Relaxed point defects in Ag2BeGeS4 (I-4)

Each is one defect in a periodic cell, named by the atoms that it adds and removes. Nearby atoms may have rearranged, and its site needn't be the most stable one. Unless it was free, the lattice is the bulk crystal's, which may come from another functional.

S in place of one Be atom (Ag12Be5Ge6S25, charge +2), relaxed in r2SCAN:
48
Lattice="-8.5019 2.834 -4.9206 -2.834 8.5019 4.9206 2.834 8.5019 -4.9206" pbc="T T T"
Ag -5.67 8.218 -7.608
Ag -5.694 13.936 -7.342
S -4.188 9.989 -6.507
S -7.061 6.78 -6.097
S -7.185 12.371 -5.887
Be -5.645 5.682 -4.963
Ag -2.798 8.684 -4.962
Ag -8.496 2.915 -4.859
S -5.959 11.114 -4.821
Ag -8.595 14.389 -4.682
S -4.527 7.11 -3.857
S -6.6 15.583 -3.863
S -6.684 4.296 -3.759
S 1.151 7.057 -3.71
S -1.086 9.979 -3.668
S -7.141 9.859 -3.617
S -4.309 12.921 -3.635
Ge -5.531 2.776 -2.585
Ag -2.982 5.61 -2.475
Ge -5.62 8.415 -2.451
Ge -0.118 8.372 -2.489
Ag -2.756 11.399 -2.423
Ge 0.025 14.183 -2.42
Ge -5.544 14.265 -2.399
Ag -8.704 11.465 -2.292
S -7.162 7.352 -1.293
S -1.47 1.724 -1.169
S -1.549 7.325 -1.18
S -4.21 9.626 -1.238
S -7.091 13.123 -1.245
S -4.232 3.884 -1.125
S -9.884 9.621 -1.095
S -1.487 13.135 -1.136
S -4.183 15.406 -1.056
Ag -0.174 5.514 -0.081
Ag -5.56 5.805 -0.093
Be -8.401 8.537 -0.066
Ag -5.577 11.431 -0.106
Be -2.813 2.824 0.008
Be -2.855 8.507 -0.02
Be -2.844 14.228 0.051
S -7.219 9.879 1.027
S -1.764 9.92 1.132
S -3.89 7.145 1.201
S -3.957 12.847 1.196
S -1.728 4.115 1.304
Ag -5.652 8.493 2.457
Ge -2.88 11.355 2.46

S in place of one Be atom (Ag12Be5Ge6S25, charge -2), loosely relaxed in r2SCAN:
48
Lattice="-8.5019 2.834 -4.9206 -2.834 8.5019 4.9206 2.834 8.5019 -4.9206" pbc="T T T"
Ag -5.604 8.71 -7.283
S -7.049 12.601 -6.284
S -6.995 6.821 -6.148
S -4.254 10.471 -6.115
Ag -3.005 8.615 -5.064
Ag -8.399 14.225 -4.994
Be -5.644 5.699 -4.893
Be -5.594 16.947 -4.892
S -6.992 10.341 -4.503
Ag -2.663 13.742 -4.503
S -1.178 10.046 -3.908
S -6.72 4.322 -3.774
S -4.447 6.965 -3.716
S 1.092 7.138 -3.74
S -6.781 15.712 -3.659
S -4.74 12.677 -3.646
S -7.377 8.887 -3.113
Ag -8.197 11.787 -2.879
Ag -2.806 11.509 -2.567
Ge -5.599 2.818 -2.507
Ag -2.661 5.618 -2.522
Ge -0.015 8.713 -2.549
Ag -8.348 5.802 -2.406
Ge -5.573 14.254 -2.429
Ge -5.583 8.129 -2.172
S -1.579 7.592 -1.376
S -4.106 3.992 -1.27
S -1.41 1.777 -1.191
S -4.209 9.607 -1.222
S -9.775 9.654 -1.161
S -7.098 13.174 -1.152
S -1.396 13.159 -1.17
S -4.174 15.411 -1.105
S -6.955 7.083 -0.701
Ag -0.319 5.625 -0.544
Ag -5.652 11.366 -0.145
Be -2.825 2.888 -0.044
Be -2.848 8.571 -0.037
Ag -11.277 11.329 -0.004
Be -2.781 14.277 -0.021
S -7.301 9.896 1.098
S -1.753 9.943 1.098
S -3.872 12.795 1.057
S -1.699 4.221 1.153
S -3.863 7.129 1.161
Ag -5.6 8.528 2.431
Ge -2.795 11.379 2.423
Ge -2.713 5.725 2.475

S in place of one Be atom (Ag12Be5Ge6S25, charge -4), loosely relaxed in r2SCAN:
48
Lattice="-8.5019 2.834 -4.9206 -2.834 8.5019 4.9206 2.834 8.5019 -4.9206" pbc="T T T"
Ag -5.819 14.036 -7.209
Ag -5.842 8.819 -7.109
S -7.032 6.619 -6.168
S -4.265 10.444 -6.053
S -7.228 12.633 -5.745
Ag -3.02 8.415 -5.155
Be -0.12 11.325 -5.026
Be -5.7 5.553 -4.906
Ag -2.796 14.042 -4.86
Ag -8.502 19.732 -4.88
Ag -8.562 15.375 -4.328
S -1.229 9.917 -4.033
S 1.118 6.831 -3.949
S -4.623 6.93 -3.754
S -6.711 9.8 -3.78
S -6.846 4.257 -3.737
S -7.536 13.195 -3.742
S -4.373 12.641 -3.639
S -6.434 16.147 -3.272
Ge 0.259 8.714 -2.66
Ge -5.695 14.035 -2.584
Ge -5.648 2.775 -2.512
Ag -2.67 5.779 -2.542
Ge -5.802 8.339 -2.507
Ag -2.893 10.995 -2.52
Ag -2.979 16.927 -2.384
Ag -8.212 11.231 -2.217
S -4.142 4.001 -1.364
S -1.361 7.464 -1.296
S -1.438 12.867 -1.345
S -1.518 1.674 -1.18
S -4.241 9.327 -1.212
S -9.808 9.557 -1.239
S -7.17 7.245 -1.098
S -4.196 15.151 -1.13
S -6.929 13.087 -0.827
Ag 0.048 5.697 -0.157
Ag -5.334 11.24 -0.192
Be -2.759 14.036 -0.173
Be -2.833 8.29 -0.065
Be -8.399 8.531 0.035
S -7.233 10 1.029
S -1.697 4.148 1.051
S -1.927 9.696 1.139
S -3.868 12.748 1.146
S -3.941 7.01 1.19
Ge -2.776 5.562 2.402
Ge -2.878 11.185 2.392

S in place of one Be atom (Ag12Be5Ge6S25, charge +1, atomic moments summing to 0.7 μB), loosely relaxed in r2SCAN:
48
Lattice="-8.5019 2.834 -4.9206 -2.834 8.5019 4.9206 2.834 8.5019 -4.9206" pbc="T T T"
Ag -5.669 8.467 -7.528
Ag -5.656 14.002 -7.266
S -3.985 10.096 -6.471
S -7.052 6.829 -6.132
S -7.088 12.211 -5.906
S -6.237 10.468 -5.223
Be -5.659 5.75 -4.955
Ag -2.728 8.606 -4.954
Ag -8.424 2.914 -4.913
Ag -2.789 14.035 -4.747
Ag -8.559 14.39 -4.673
S -4.59 7.198 -3.851
S -6.681 4.345 -3.757
S 1.116 7.119 -3.794
S -4.673 12.747 -3.774
S -6.669 15.674 -3.77
S -1.127 10.027 -3.656
S -7.211 9.891 -3.364
Ge -5.406 2.872 -2.639
Ag -2.932 5.781 -2.511
Ge -0.1 8.444 -2.49
Ag -2.988 11.464 -2.503
Ge -5.566 14.23 -2.451
Ge -5.688 8.442 -2.383
Ge 0.019 14.145 -2.412
Ag -8.757 11.629 -2.186
S -1.452 1.723 -1.188
S -4.105 3.972 -1.189
S -4.169 9.583 -1.219
S -1.499 13.071 -1.17
S -7.079 7.28 -1.116
S -1.471 7.33 -1.142
S -9.868 9.586 -1.123
S -7.073 13.185 -1.149
S -4.147 15.37 -1.145
Ag -5.471 11.455 -0.17
Be -2.81 2.812 0.001
Be -8.409 8.509 -0.046
Be -2.824 8.475 -0.02
Be -2.816 14.221 -0.006
Ag -0.134 5.492 0.063
S -7.186 9.937 0.935
S -1.774 9.943 1.121
S -3.881 7.084 1.173
S -3.945 12.896 1.191
S -1.727 4.064 1.333
Ag -5.646 8.512 2.374
Ge -2.879 11.393 2.446

S in place of one Be atom (Ag12Be5Ge6S25, charge -1, atomic moments summing to 0.7 μB), loosely relaxed in r2SCAN:
48
Lattice="-8.5019 2.834 -4.9206 -2.834 8.5019 4.9206 2.834 8.5019 -4.9206" pbc="T T T"
Ag -5.584 8.685 -7.318
S -7.066 12.637 -6.351
S -6.968 6.815 -6.168
S -4.243 10.442 -6.168
Ag -2.986 8.572 -5.151
Be -5.636 5.654 -4.955
Be -0.04 11.332 -4.954
Be -5.644 16.924 -4.923
Ag -8.473 19.789 -4.914
Ag -2.666 13.818 -4.654
S -6.754 10.761 -4.353
S -1.233 9.971 -3.878
S -6.7 4.273 -3.847
S -4.508 6.989 -3.788
S 1.072 7.095 -3.732
S -4.7 12.703 -3.725
S -6.78 15.664 -3.691
S -7.266 9.369 -2.958
Ag -8.277 12.127 -2.909
Ge -5.585 2.787 -2.56
Ag -8.347 5.75 -2.588
Ag -2.853 11.475 -2.592
Ag -2.738 5.76 -2.455
Ge -0.034 8.648 -2.535
Ge -5.566 14.243 -2.439
Ge 0.034 14.173 -2.403
Ge -5.587 8.125 -2.232
S -4.102 3.947 -1.305
S -4.127 9.484 -1.252
S -1.378 7.436 -1.157
S -9.847 9.589 -1.152
S -1.497 13.094 -1.163
S -1.42 1.758 -1.144
S -6.997 13.128 -1.102
S -4.152 15.397 -1.147
S -7.039 7.081 -0.875
Ag -0.034 5.555 -0.065
Ag -5.512 11.26 -0.132
Ag 0.051 11.39 -0.104
Be -2.822 8.441 -0.01
Be -2.828 14.24 0.006
S -7.311 9.87 1.021
S -1.857 9.977 1.079
S -3.957 12.836 1.142
S -1.781 4.185 1.178
S -3.914 7.099 1.195
Ag -5.619 8.586 2.414
Ge -2.856 11.406 2.461

S in place of one Be atom (Ag12Be5Ge6S25, charge -3, atomic moments summing to 0.7 μB), loosely relaxed in r2SCAN:
48
Lattice="-8.5019 2.834 -4.9206 -2.834 8.5019 4.9206 2.834 8.5019 -4.9206" pbc="T T T"
Ag -5.7 11.23 -9.683
Ag -5.72 8.571 -7.352
Ge -2.773 11.22 -7.403
S -6.391 12.396 -6.708
S -4.144 10.167 -6.116
S -7.058 6.746 -6.049
S -7.78 12.527 -5.165
Be -5.625 5.618 -4.953
Ag -2.744 8.52 -4.939
Be -0.126 11.34 -4.854
Ag -8.466 8.519 -4.683
Ag -2.76 13.992 -4.71
Ag -8.544 14.79 -4.639
S -6.676 4.207 -3.817
S 1.058 6.925 -3.767
S -4.518 6.96 -3.774
S -4.681 12.717 -3.809
S -6.586 9.828 -3.742
S -1.205 10.058 -3.676
S -6.587 15.828 -3.567
Ag -8.322 6.022 -2.654
Ag -8.361 11.223 -2.578
Ag -2.831 5.651 -2.451
Ag -3.073 11.329 -2.537
Ge -5.549 14.172 -2.472
Ge -5.63 8.398 -2.447
Ge -0.04 14.178 -2.37
Ge -0.018 8.602 -2.271
Ag -2.951 17.077 -2.282
S -7.124 13.088 -1.269
S -4.193 3.931 -1.217
S -9.821 9.587 -1.156
S -1.583 13.02 -1.233
S -4.153 9.481 -1.138
S -1.495 1.732 -1.002
S -1.607 7.203 -0.994
S -7.003 7.314 -1.046
S -4.189 15.229 -1.044
Ag -5.542 11.397 -0.223
Be -8.375 8.513 0
Be -2.887 8.349 0.106
Be -2.809 14.102 0.05
S -7.221 9.927 1.052
S -1.847 4.239 1.207
S -3.946 12.727 1.216
S -1.848 9.793 1.311
S -4.064 7.137 1.361
Ge -2.889 11.278 2.56

S in place of one Ge atom (Ag12Be6Ge5S25, charge +2), loosely relaxed in r2SCAN:
48
Lattice="-8.5019 2.834 -4.9206 -2.834 8.5019 4.9206 2.834 8.5019 -4.9206" pbc="T T T"
Ag -5.677 11.374 -9.811
Ag -5.756 8.618 -7.361
S -7.043 6.817 -6.141
S -4.3 10.286 -6.123
S -7.066 12.481 -6.115
Be -5.651 5.785 -4.966
Ag -2.741 8.588 -5.021
Be -5.785 11.285 -4.988
Ag -2.794 14.145 -4.853
Ag -8.494 14.214 -4.842
S -6.665 4.281 -3.883
S -4.506 7.093 -3.813
S 1.025 7.093 -3.814
S -6.791 9.954 -3.727
S -1.146 9.998 -3.746
S -4.628 12.778 -3.721
S -6.692 15.537 -3.641
Ge -5.621 2.859 -2.502
Ag -8.44 5.584 -2.549
Ag -2.852 5.681 -2.473
Ge -5.636 8.486 -2.474
Ge -0.057 8.522 -2.454
S -5.673 14.119 -2.505
Ag -8.615 11.198 -2.435
Ag -2.867 11.351 -2.415
Ge 0.02 14.12 -2.429
Ag -2.828 16.948 -2.394
S -7.087 13.089 -1.323
S -1.478 1.732 -1.17
S -4.218 3.968 -1.163
S -7.091 7.324 -1.217
S -1.477 7.389 -1.17
S -4.221 9.605 -1.155
S -1.461 13.022 -1.143
S -4.222 15.28 -1.117
S -9.903 9.503 -1.023
Ag -5.725 11.366 -0.058
Be -2.84 2.848 -0.009
Ag -0.025 5.659 0.021
Be -8.369 8.472 -0.037
Be -2.833 8.49 0.011
Be -2.847 14.095 0.025
S -1.718 4.177 1.191
S -3.909 7.105 1.228
S -7.339 9.854 1.184
S -1.715 9.856 1.2
S -3.973 12.762 1.17
Ge -2.85 11.32 2.46

S in place of one Ge atom (Ag12Be6Ge5S25, charge +1, atomic moments summing to 0.7 μB), loosely relaxed in r2SCAN:
48
Lattice="-8.5019 2.834 -4.9206 -2.834 8.5019 4.9206 2.834 8.5019 -4.9206" pbc="T T T"
Ag -5.567 8.469 -7.279
S -7.054 6.788 -6.113
S -4.276 10.287 -6.084
S -7.061 12.489 -6.093
Be -5.65 5.718 -4.988
Be -5.772 11.304 -4.972
Ag 2.803 8.547 -4.871
Ag -2.806 8.603 -4.893
Ag -2.836 14.108 -4.855
S -6.676 4.264 -3.844
S -4.537 7.047 -3.794
S -6.801 9.929 -3.753
S -4.696 12.735 -3.768
S -6.807 15.49 -3.782
S -1.097 10.006 -3.712
S 1.196 7.045 -3.63
S -5.754 14.115 -2.574
Ge -5.619 2.831 -2.484
Ag -8.444 5.594 -2.532
Ag -2.822 5.654 -2.494
Ge -5.658 8.474 -2.484
Ag -8.62 11.211 -2.463
Ge 0.015 14.146 -2.46
Ge -0.003 8.513 -2.447
Ag -2.887 11.386 -2.449
Ag -2.764 16.942 -2.398
S -7.166 13.04 -1.358
S -1.467 1.74 -1.179
S -4.204 3.959 -1.164
S -7.11 7.338 -1.201
S -1.476 7.402 -1.195
S -4.234 9.617 -1.186
S -1.499 13.097 -1.191
S -9.908 9.54 -1.063
S -4.044 15.49 -0.902
Be -2.828 2.842 -0.005
Ag -0.042 5.664 -0.004
Be -8.425 8.465 -0.028
Be -2.854 8.496 -0.032
Ag -0.129 11.335 -0.05
Ag -5.719 11.388 -0.04
Be -2.769 14.243 0.077
S -3.922 12.793 1.14
S -1.713 4.187 1.184
S -3.916 7.098 1.157
S -7.35 9.835 1.181
S -1.755 9.845 1.179
Ge -2.85 11.334 2.444

Ag in place of one S atom (Ag13Be6Ge6S23, charge +1), loosely relaxed in r2SCAN:
48
Lattice="-8.5019 2.834 -4.9206 -2.834 8.5019 4.9206 2.834 8.5019 -4.9206" pbc="T T T"
Ag -5.684 14.175 -7.357
Ag -5.569 8.603 -7.271
S -7.058 6.824 -6.103
S -7.135 12.421 -6.134
S -4.191 10.408 -5.868
Be -6.107 10.876 -5.348
Be -5.678 5.679 -5
Ag -2.878 8.363 -4.92
Ag 2.775 8.52 -4.939
Ag -8.475 14.297 -4.866
Be -5.731 17.036 -4.894
Ag -4.414 12.381 -4.141
S -1.151 9.945 -3.855
S -6.813 4.324 -3.78
S -4.622 7.034 -3.748
S 1.121 7.028 -3.7
S -6.906 9.959 -3.728
S -6.756 15.679 -3.68
Ge -5.514 14.067 -2.606
Ge -5.665 2.917 -2.51
Ag -2.857 5.656 -2.462
Ge -5.714 8.505 -2.488
Ge -0.085 8.501 -2.535
Ag -8.566 11.473 -2.403
Ag -2.869 17.033 -2.397
Ag -2.6 11.202 -2.226
S -1.47 1.785 -1.2
S -7.174 7.425 -1.154
S -1.535 7.436 -1.213
S -9.876 9.659 -1.18
S -4.284 9.671 -1.198
S -7.096 13.129 -1.226
S -1.479 13.126 -1.207
S -4.211 15.288 -1.186
S -4.244 3.986 -1.135
Ag -5.472 5.893 -0.211
Ag -0.119 5.666 -0.051
Be -2.833 2.853 -0.014
Be -2.859 8.576 -0.027
Ag -5.742 11.398 -0.015
Be -2.853 14.215 -0.015
S -1.743 9.953 1.119
S -3.963 12.827 1.138
S -1.763 4.207 1.197
S -3.916 7.23 1.209
S -7.43 9.909 1.2
Ge -2.844 11.396 2.43
Ge -2.825 5.724 2.452

Ag in place of one S atom (Ag13Be6Ge6S23, charge -1), relaxed in r2SCAN:
48
Lattice="-8.5019 2.834 -4.9206 -2.834 8.5019 4.9206 2.834 8.5019 -4.9206" pbc="T T T"
Ag -5.738 14.091 -7.434
S -4.276 10.012 -6.282
S -7.077 6.713 -5.984
S -7.029 12.353 -6.035
Be -5.874 10.846 -5.345
Be -5.619 5.613 -4.922
Be -0.264 11.478 -4.856
Be -5.574 16.916 -4.891
Ag 2.66 8.409 -4.809
Ag -2.579 8.698 -4.772
Ag -4.995 13.101 -4.784
Ag -8.525 14.193 -4.707
S -6.786 4.223 -3.825
S -4.506 7.054 -3.841
S -6.739 9.938 -3.718
S -6.428 15.394 -3.731
S -1.637 10.623 -3.594
S 1.29 6.78 -3.511
Ag -3.305 12.296 -2.869
Ge -0.175 8.584 -2.726
Ag -8.356 16.48 -2.651
Ge -5.679 2.774 -2.546
Ag -2.695 5.852 -2.484
Ge -5.566 8.464 -2.49
Ag -8.499 11.331 -2.392
Ge -5.25 13.941 -2.272
Ge 0.017 14.153 -2.348
Ag -2.882 16.984 -2.254
S -4.179 4.011 -1.424
S -7.063 7.329 -1.233
S -4.142 9.616 -1.233
S -7.05 13.042 -1.173
S -1.445 7.453 -1.059
S -9.825 9.555 -1.074
S -1.469 13.006 -1.124
S -1.581 1.764 -0.986
S -4.139 15.311 -0.844
Ag -5.328 5.78 -0.158
Ag -5.592 11.284 -0.05
Ag -0.02 5.69 0.02
Be -2.856 8.489 0.028
Be -2.675 14.148 0.176
S -1.784 4.244 1.186
S -7.315 9.82 1.168
S -3.921 12.737 1.241
S -3.939 7.181 1.346
S -1.789 9.849 1.291
Ge -2.911 11.285 2.596

Ag in place of one S atom (Ag13Be6Ge6S23, charge -3), loosely relaxed in r2SCAN:
48
Lattice="-8.5019 2.834 -4.9206 -2.834 8.5019 4.9206 2.834 8.5019 -4.9206" pbc="T T T"
Ag -5.639 8.1 -7.368
S -7.106 12.62 -6.404
S -4.309 10.219 -6.27
S -7.14 6.699 -5.897
Be -6.053 11.089 -5.689
Be -0.272 11.505 -5
Be -5.581 5.655 -4.877
Ag -8.483 8.612 -4.801
Ag -5.05 13.18 -4.791
Ag -8.489 14.166 -4.764
Be -5.63 16.628 -4.755
Ag -2.756 8.627 -4.699
S -6.739 10.234 -4.06
S -6.784 4.219 -3.888
S -4.676 7.185 -3.809
S -1.679 10.676 -3.792
S 1.312 6.803 -3.572
S -6.631 15.387 -3.425
Ge -0.26 8.605 -2.853
Ag -3.451 12.128 -2.824
Ag -8.477 5.845 -2.737
Ge -5.665 2.787 -2.616
Ag -2.777 6.095 -2.6
Ag -8.397 11.244 -2.437
Ge 0.006 14.174 -2.385
Ge -5.854 8.708 -2.322
Ag -2.901 16.928 -2.287
Ge -5.334 13.837 -2.218
S -4.085 4.03 -1.618
S -3.95 9.789 -1.264
S -1.465 12.993 -1.172
S -1.417 7.515 -1.087
S -9.74 9.404 -1.094
S -1.582 1.723 -1.014
S -7.071 12.963 -1.022
S -7.159 6.906 -0.859
S -4.16 15.267 -0.85
Ag -5.218 5.552 -0.023
Be -2.775 8.646 -0.024
Ag -5.552 11.163 0.042
Ag -0.083 16.85 0.017
Be -2.659 14.136 0.15
S -1.834 4.319 1.062
S -7.374 9.72 1.154
S -3.899 7.229 1.307
S -3.917 12.783 1.291
S -1.704 9.856 1.377
Ge -2.907 11.299 2.603

Ag in place of one S atom (Ag13Be6Ge6S23, charge -2, atomic moments summing to 0.7 μB), relaxed in r2SCAN:
48
Lattice="-8.5019 2.834 -4.9206 -2.834 8.5019 4.9206 2.834 8.5019 -4.9206" pbc="T T T"
Ge -2.846 11.276 -7.433
Ag -5.768 14.142 -7.392
S -4.284 9.989 -6.294
S -7.104 6.722 -5.967
S -7.05 12.352 -6.043
Be -5.797 10.926 -5.312
Be -5.7 5.593 -4.86
Be -0.232 11.459 -4.889
Be -5.583 16.902 -4.881
Ag 2.649 8.386 -4.803
Ag -2.62 8.673 -4.786
Ag -5.012 13.14 -4.767
Ag -8.488 14.217 -4.734
S -6.851 4.214 -3.752
S -4.557 7.068 -3.831
S -6.728 9.979 -3.733
S -6.383 15.373 -3.705
S -1.553 10.558 -3.626
S 1.347 6.716 -3.492
Ag -3.228 12.294 -2.965
Ge -0.146 8.566 -2.739
Ag -8.335 16.405 -2.673
Ag -2.71 5.889 -2.517
Ge -5.582 8.506 -2.479
Ag -8.51 11.329 -2.392
Ge 0.009 14.163 -2.373
Ag -2.909 16.977 -2.287
Ge -5.239 13.839 -2.184
S -4.129 4.003 -1.456
S -7.05 7.362 -1.228
S -4.144 9.653 -1.228
S -1.469 12.999 -1.161
S -1.466 7.465 -1.069
S -9.829 9.548 -1.086
S -7.178 13.048 -1.09
S -1.56 1.739 -1.013
S -4.094 15.315 -0.822
Ag -5.372 5.712 -0.102
Ag -5.622 11.325 -0.059
Ag -0.012 5.732 0.012
Be -2.862 8.505 0.02
Be -2.645 14.151 0.171
S -1.775 4.258 1.163
S -7.335 9.83 1.161
S -3.911 12.746 1.235
S -3.938 7.19 1.315
S -1.773 9.869 1.266
Ge -2.903 11.288 2.583

Be in place of one S atom (Ag12Be7Ge6S23, charge +2), loosely relaxed in r2SCAN:
48
Lattice="-8.5019 2.834 -4.9206 -2.834 8.5019 4.9206 2.834 8.5019 -4.9206" pbc="T T T"
Ag -5.782 8.525 -7.353
S -4.134 10.022 -6.189
S -6.977 6.707 -6.12
S -6.824 12.327 -6.148
Be -6.769 14.228 -5.517
Be -5.744 10.782 -5.268
Be -5.477 5.6 -5.036
Ag -8.486 2.865 -4.937
Ag -8.518 8.339 -4.863
Be -0.043 11.33 -4.83
Ag -2.684 8.526 -4.708
Ag -3.15 13.81 -4.437
S -6.631 4.233 -3.853
S -6.505 15.401 -3.937
S -4.435 6.952 -3.774
S -6.716 9.861 -3.758
S 1.091 7.139 -3.736
S -1.193 10.125 -3.526
Ge -5.556 2.808 -2.499
Ag -8.158 5.729 -2.521
Ge -5.523 8.407 -2.5
Ge -0.11 8.527 -2.467
Ag -8.425 11.35 -2.491
Ag -3.329 11.784 -2.458
Ge -5.128 13.828 -2.526
Ag -2.75 16.902 -2.45
Ag -2.849 5.577 -2.294
S -6.947 13.045 -1.361
S -4.105 9.624 -1.275
S -9.802 9.644 -1.161
S -1.501 13.134 -1.178
S -1.534 1.734 -1.119
S -6.939 7.346 -1.09
S -1.384 7.369 -1.081
S -4.212 15.34 -1.109
S -4.331 3.963 -0.991
Be -8.382 8.547 -0.07
Ag -5.56 11.351 -0.128
Be -2.81 8.501 -0.02
Be -2.854 14.267 0.034
Ag -0.368 11.878 0.637
S -3.918 7.042 1.095
S -7.259 9.867 1.155
S -1.759 9.866 1.224
S -3.943 12.831 1.225
S -1.694 4.111 1.365
Ge -2.789 5.727 2.495
Ge -2.909 11.318 2.507

Be in place of one S atom (Ag12Be7Ge6S23, charge +4), loosely relaxed in r2SCAN:
48
Lattice="-8.5019 2.834 -4.9206 -2.834 8.5019 4.9206 2.834 8.5019 -4.9206" pbc="T T T"
Ag -5.902 8.174 -7.646
Ag -5.769 14.309 -7.256
S -7.073 12.41 -6.111
S -7.141 6.853 -5.971
S -4.172 10.254 -5.869
Be -5.998 10.954 -5.201
Ag -2.791 8.053 -4.964
Be -5.82 5.673 -4.856
Ag -8.531 8.609 -4.784
Be -2.622 10.97 -4.743
S -1.07 9.835 -3.886
S 1.095 7.051 -3.753
S -6.791 15.615 -3.831
S -6.958 4.362 -3.667
S -4.677 7.045 -3.682
S -6.834 10.098 -3.608
Ge -5.776 2.892 -2.574
Ag -2.809 5.869 -2.551
Ge -0.03 8.363 -2.364
Ge -5.706 8.585 -2.413
Ag -8.667 11.461 -2.422
Ag -2.407 11.092 -2.185
Ge -6.042 14.708 -2.005
S -4.027 15.236 -1.412
S -1.468 1.764 -1.17
S -9.906 9.657 -1.157
S -4.219 9.723 -1.184
S -1.526 13.143 -1.223
S -1.535 7.423 -1.066
S -7.141 7.464 -1.118
S -7.223 13.129 -1.09
S -4.419 3.832 -0.956
Ag -5.331 5.988 -0.335
Ag -0.069 11.386 -0.082
Be -2.718 2.86 0.012
Be -8.529 8.593 -0.016
Ag -5.688 11.384 0.037
Be -2.876 8.632 0.056
Be -2.875 14.146 0.066
S -7.46 9.965 1.145
S -1.772 4.255 1.212
S -3.946 7.265 1.228
S -1.764 10.019 1.171
S -4.03 12.858 1.222
Ag -5.679 8.713 2.375
Ge -2.856 5.756 2.455
Ge -2.874 11.426 2.507
Ag -2.861 8.523 4.89

Be in place of one S atom (Ag12Be7Ge6S23, charge -2), relaxed in r2SCAN:
48
Lattice="-8.5019 2.834 -4.9206 -2.834 8.5019 4.9206 2.834 8.5019 -4.9206" pbc="T T T"
Ag -6.017 8.476 -7.452
Ag -5.885 13.938 -7.187
S -4.297 10.059 -6.281
S -7.114 6.73 -6.021
S -6.453 12.616 -5.104
Be -0.079 11.311 -4.98
Be -5.721 5.604 -4.878
Be -5.693 17.01 -4.903
Ag -8.48 19.757 -4.95
Ag -2.972 8.496 -4.761
Ag -8.505 14.388 -4.848
Be -5.263 10.995 -4.745
Ag -2.85 13.884 -4.682
S 1.034 7.063 -3.896
S -1.229 10.042 -3.856
Be -4.92 12.965 -3.932
S -6.847 4.254 -3.698
S -4.603 6.924 -3.661
S -6.665 9.799 -3.681
S -6.859 15.887 -3.631
Ag -3.297 11.493 -3.248
Ge -5.643 2.789 -2.489
Ag -2.632 5.752 -2.468
Ge 0.236 8.823 -2.467
Ag -8.34 11.409 -2.503
Ge -5.638 14.341 -2.463
Ag -2.843 16.918 -2.491
Ge -5.656 8.361 -2.322
S -1.542 12.998 -1.357
S -4.148 3.982 -1.311
S -9.796 9.6 -1.294
S -1.484 1.696 -1.225
S -1.375 7.506 -1.224
S -4.138 9.596 -1.236
S -7.131 13.17 -1.141
S -7.106 7.259 -1.004
S -4.248 15.402 -1.048
Ag -5.621 11.353 -0.162
Be -2.766 8.475 -0.061
Be -2.807 14.181 -0.111
Ag -0.068 5.745 -0.026
S -3.892 7.082 1.116
S -7.339 9.91 1.087
S -1.69 9.886 1.145
S -3.894 12.761 1.104
S -1.688 4.114 1.18
Ge -2.812 5.614 2.429
Ge -2.838 11.302 2.437

Be in place of one S atom (Ag12Be7Ge6S23, charge -4), loosely relaxed in r2SCAN:
48
Lattice="-8.5019 2.834 -4.9206 -2.834 8.5019 4.9206 2.834 8.5019 -4.9206" pbc="T T T"
Ag -5.688 14.302 -7.28
Ag -6.239 8.688 -7.123
S -4.263 10.198 -6.207
S -7.165 6.635 -5.961
S -6.498 12.776 -5.396
S -4.479 15.285 -5.154
Ag -8.418 8.766 -5.027
Be -5.648 5.574 -4.868
Ag -2.859 8.52 -4.848
Be -5.287 11.291 -4.809
Ag -8.465 14.348 -4.791
Ag -2.532 13.676 -4.69
Be -5.861 16.713 -4.572
Be -4.92 13.423 -4.262
S 1.045 7.055 -3.951
S -4.638 7.055 -3.854
S -1.236 10.145 -3.895
S -6.571 10.005 -3.837
S -6.82 4.29 -3.671
S -7.143 15.867 -3.234
Ag -3.527 11.674 -3.136
Ag -2.72 5.893 -2.739
Ge -5.613 2.807 -2.496
Ge 0.201 8.847 -2.53
Ag -8.368 11.229 -2.542
Ag -2.901 16.814 -2.502
Ge -5.781 14.158 -2.433
Ge -5.858 8.397 -2.28
S -3.984 3.962 -1.462
S -4.02 9.68 -1.395
S -1.472 12.953 -1.369
S -1.422 7.505 -1.327
S -1.468 1.592 -1.239
S -9.73 9.421 -1.189
S -7.179 12.95 -1.056
S -4.266 15.235 -1.066
Be -2.75 8.561 -0.162
Be -2.844 2.795 -0.118
Ag -5.59 11.146 -0.131
Be -2.771 14.119 -0.131
Ag -11.197 11.201 -0.023
S -1.626 4.199 1.068
S -3.828 7.109 1.122
S -7.435 9.8 1.127
S -3.869 12.708 1.11
S -1.652 9.831 1.171
Ge -2.76 5.61 2.414
Ge -2.832 11.244 2.443

Be in place of one S atom (Ag12Be7Ge6S23, charge +3, atomic moments summing to 0.7 μB), loosely relaxed in r2SCAN:
48
Lattice="-8.5019 2.834 -4.9206 -2.834 8.5019 4.9206 2.834 8.5019 -4.9206" pbc="T T T"
Ag -5.786 14.347 -7.238
S -7.062 12.408 -6.105
S -7.125 6.837 -5.998
S -4.175 10.25 -5.861
Be -5.979 10.968 -5.185
Be -5.815 5.6 -4.866
Ag 2.764 8.492 -4.927
Ag -2.626 8.131 -4.786
Ag -8.501 8.594 -4.819
Be -2.601 10.923 -4.75
S -6.64 15.456 -4.013
S -1.012 9.897 -3.814
S -4.681 7.043 -3.684
S 1.124 6.975 -3.693
S -6.993 4.359 -3.639
S -6.838 10.099 -3.62
Ag -8.609 16.48 -2.84
Ge -5.793 2.876 -2.574
Ag -2.792 5.884 -2.586
Ge -5.695 8.587 -2.433
Ag -8.635 11.537 -2.417
Ag -2.954 17.124 -2.424
Ge 0.01 8.334 -2.347
Ag -2.423 11.127 -2.159
Ge -6.299 15.045 -1.818
S -4.063 15.129 -1.418
S -1.481 1.751 -1.19
S -9.896 9.71 -1.208
S -4.224 9.74 -1.193
S -1.502 13.166 -1.224
S -1.534 7.422 -1.071
S -7.134 7.501 -1.132
S -7.228 13.129 -1.085
S -4.429 3.816 -0.951
Ag -5.325 5.993 -0.365
Ag -0.085 11.38 -0.077
Be -2.695 2.876 -0.002
Be -8.583 8.595 -0.031
Be -2.896 8.636 0.042
Ag -5.725 11.399 0.01
Be -2.903 14.175 0.029
S -1.783 10.016 1.148
S -1.766 4.286 1.191
S -3.971 7.288 1.22
S -7.478 9.946 1.153
S -4.032 12.846 1.202
Ge -2.861 5.788 2.439
Ge -2.883 11.424 2.492
